Relaxed crystal structures

Na2CN2 (C2/m), relaxed in r2SCAN:
{"group": "C2/m", "cell": {"a": 5.043, "b": 4.988, "c": 5.507, "beta": 109.64}, "sites": [["Na", "4i", 0.6757, 0, 0.308], ["C", "2a", 0, 0, 0], ["N", "4i", 0.158, 0, 0.2266]]}

KNaRe2N4 (P-3m1), relaxed in r2SCAN:
{"group": "P-3m1", "cell": {"a": 2.871, "c": 12.577}, "sites": [["Na", "1a", 0, 0, 0], ["K", "1b", 0, 0, 0.5], ["Re", "2d", "2/3", "1/3", 0.2366], ["N", "2d", "1/3", "2/3", 0.138], ["N", "2d", "1/3", "2/3", 0.3348]]}

NaLiRe2N4 (P-3m1), relaxed in r2SCAN:
{"group": "P-3m1", "cell": {"a": 2.828, "c": 11.346}, "sites": [["Na", "1a", 0, 0, 0], ["Li", "1b", 0, 0, 0.5], ["Re", "2d", "2/3", "1/3", 0.2637], ["N", "2d", "1/3", "2/3", 0.1536], ["N", "2d", "1/3", "2/3", 0.3741]]}

NaOCN (R3m), relaxed in r2SCAN:
{"group": "R3m", "cell": {"a": 3.634, "c": 15.004}, "sites": [["Na", "3a", 0, 0, 0], ["C", "3a", 0, 0, 0.496], ["N", "3a", 0, 0, 0.4171], ["O", "3a", 0, 0, 0.5772]]}
